Relaxed structures from a DFT study of anatase TiO2 with 2 Bi for Ti and 1 O vacancy in 12 formula units; lowest arrangement found, stress-free

They can include metastable forms, forms that only their symmetry keeps from distorting, and reference structures, such as a clean host or a free molecule. Many lattices were held, and may come from another functional. Learned potentials proposed many of the starting structures, and made any amorphous part.

A crystal, started in the anatase structure (2 Bi, 23 O and 10 Ti atoms), loosely relaxed in PBEsol with the lattice free:
35
Lattice="7.3128 -0.1224 -0.1414 1.6251 5.1532 5.5108 1.8012 -5.4627 5.749" pbc="T T T"
Ti 7.39 -1.997 2.644
Ti 3.561 -1.302 2.796
O 1.778 -1.064 2.78
O 3.905 0.519 2.928
Bi 6.908 1.385 3.08
O 5.789 -1.375 3.203
Ti 3.477 2.176 3.502
O 1.603 2.036 3.944
O 5.324 2.541 4.053
O 7.836 -2.459 4.546
O 3.466 -1.995 4.732
O 7.053 1.277 5.366
Bi 5.566 -2.222 5.498
O 3.478 1.769 5.521
O 5.308 -4.368 5.661
Ti 1.943 -2.248 5.745
Ti 8.935 1.43 5.723
O 2.04 -4.184 6.047
Ti 5.313 1.74 6.026
O 9.097 -0.44 6.093
O 8.855 3.429 6.216
O 5.07 -0.124 6.36
O 5.465 3.671 6.426
O 8.922 -2.327 7.546
O 8.872 1.405 7.683
O 5.171 -2.217 7.762
O 5.353 1.742 7.938
Ti 8.932 -0.501 8.107
Ti 5.226 -0.191 8.18
O 7.101 -0.348 8.556
O 3.439 -0.098 8.782
O 5.22 -1.136 10.112
O 8.979 -0.922 10.059
Ti 7.116 -0.809 10.542
Ti 3.485 -0.593 10.748

A crystal, started in the anatase structure (2 Bi, 23 O and 10 Ti atoms), loosely relaxed in PBEsol with the lattice free:
35
Lattice="7.4445 0.0176 0.0004 1.8732 5.4043 5.8349 1.8475 -5.1071 5.4822" pbc="T T T"
O 7.415 0.417 1.986
O 3.788 0.369 2.19
Ti 7.46 -1.579 2.428
Ti 3.742 -1.551 2.538
O 5.616 -1.698 2.988
O 1.86 -1.582 2.953
Ti 3.75 1.532 3.629
Ti 7.451 1.471 3.633
O 1.884 1.158 4.137
O 5.599 1.26 4.154
O 7.483 -0.732 4.357
O 3.702 -0.961 4.509
Ti 1.84 -1.176 4.929
Bi 5.596 -4.773 5.246
Bi 5.67 -1.511 5.249
O 9.142 -2.815 5.516
Ti 9.263 -4.725 5.552
O 3.733 1.915 5.619
O 7.472 2.006 5.576
Ti 5.606 1.91 6.08
Ti 9.307 1.89 6.085
O 5.594 3.81 6.419
O 9.338 3.813 6.39
O 9.182 -0.079 6.493
O 5.777 0.073 6.603
O 9.321 1.921 7.98
O 5.578 1.968 8.019
O 5.596 -1.959 8.396
O 3.709 -0.081 8.447
Ti 9.339 -0.127 8.421
O 9.294 -2.004 8.472
Ti 5.507 -0.039 8.513
O 7.447 -0.006 9.012
O 9.6 0.379 10.447
O 5.27 0.471 10.471

A crystal, started in the anatase structure (2 Bi, 23 O and 10 Ti atoms), relaxed in PBEsol with the lattice free:
35
Lattice="7.3334 0.009 -0.0252 1.8479 5.5078 5.8531 1.8234 -5.0995 5.4042" pbc="T T T"
O 7.357 0.237 1.911
O 3.709 0.408 2.006
Ti 3.696 -1.576 2.372
Ti 7.396 -1.649 2.414
O 1.889 -1.854 2.893
O 5.531 -1.608 2.882
Ti 7.377 1.399 3.429
Ti 3.746 1.568 3.524
O 1.902 1.396 3.956
O 5.546 1.081 4.06
O 7.417 -0.813 4.284
O 3.7 -0.89 4.384
Ti 5.557 -1.036 4.833
O 7.526 -4.6 5.02
Bi 1.879 -1.732 5.267
Ti 1.91 -5.07 5.431
O 3.569 -4.176 5.436
O 7.368 2.15 5.351
Ti 5.356 -4.502 5.5
O 5.71 -2.687 5.478
O 3.74 1.966 5.5
Ti 9.2 1.861 5.894
Ti 5.573 2.036 5.995
O 9.328 3.794 6.272
O 5.486 3.965 6.333
O 5.624 0.016 6.437
O 9.164 0.059 6.384
O 9.096 2.009 7.848
O 9.066 -2.27 7.864
O 5.64 2.004 7.852
O 5.745 -1.876 8.354
Ti 5.618 0.017 8.362
Bi 9.172 -0.043 8.692
O 4.087 0.14 9.309
O 7.052 0.348 9.451

A crystal, started in the anatase structure (2 Bi, 23 O and 10 Ti atoms), relaxed in r2SCAN+rVV10 with the lattice free:
35
Lattice="7.3119 -0.0049 -0.0127 1.8422 5.5278 5.8785 1.8368 -5.0802 5.3859" pbc="T T T"
O 7.338 0.218 1.92
O 3.702 0.408 2.015
Ti 7.38 -1.668 2.424
Ti 3.685 -1.571 2.375
O 1.887 -1.859 2.885
O 5.516 -1.623 2.9
Ti 7.364 1.385 3.431
Ti 3.744 1.577 3.528
O 1.903 1.412 3.962
O 5.535 1.082 4.065
O 7.403 -0.799 4.292
O 3.683 -0.881 4.405
Ti 5.541 -1.021 4.845
O 7.522 -4.583 5.005
Bi 1.86 -1.715 5.292
Ti 1.93 -5.045 5.406
O 3.581 -4.149 5.413
O 7.35 2.177 5.357
Ti 5.375 -4.478 5.486
O 5.728 -2.662 5.506
O 3.732 1.982 5.514
Ti 9.173 1.871 5.922
Ti 5.563 2.06 6.012
O 9.304 3.803 6.309
O 5.617 0.042 6.446
O 9.115 0.063 6.401
O 5.473 3.994 6.359
O 9.063 -2.273 7.836
O 5.633 2.026 7.864
O 9.078 2.003 7.881
O 5.783 -1.848 8.35
Ti 5.624 0.045 8.372
Bi 9.155 -0.044 8.713
O 4.092 0.155 9.314
O 7.055 0.394 9.462

A crystal, started in the anatase structure (2 Bi, 23 O and 10 Ti atoms), relaxed in LDA with the lattice free:
35
Lattice="7.2425 -0.0052 -0.0216 1.8173 5.4766 5.8469 1.813 -5.0048 5.3302" pbc="T T T"
O 7.254 0.23 1.889
O 3.658 0.401 1.998
Ti 3.647 -1.554 2.367
Ti 7.309 -1.642 2.393
O 1.864 -1.861 2.876
O 5.463 -1.6 2.879
Ti 7.295 1.363 3.407
Ti 3.699 1.546 3.505
O 1.878 1.383 3.944
O 5.483 1.084 4.041
O 7.337 -0.759 4.24
O 3.646 -0.843 4.353
Ti 5.495 -0.988 4.802
O 7.415 -4.522 4.949
Ti 1.904 -4.956 5.344
O 3.535 -4.067 5.343
Bi 1.847 -1.697 5.264
O 7.279 2.2 5.289
Ti 5.332 -4.429 5.423
O 5.676 -2.615 5.464
O 3.694 1.981 5.466
Ti 9.081 1.877 5.867
Ti 5.507 2.061 5.955
O 1.997 3.784 6.287
O 5.414 3.97 6.317
O 5.571 0.067 6.388
O 9.036 0.084 6.353
O 8.991 -2.225 7.738
O 5.573 2.021 7.804
O 8.955 2.001 7.806
O 5.69 -1.808 8.269
Ti 5.547 0.069 8.3
Bi 9.047 -0.043 8.634
O 4.021 0.188 9.24
O 6.958 0.398 9.395
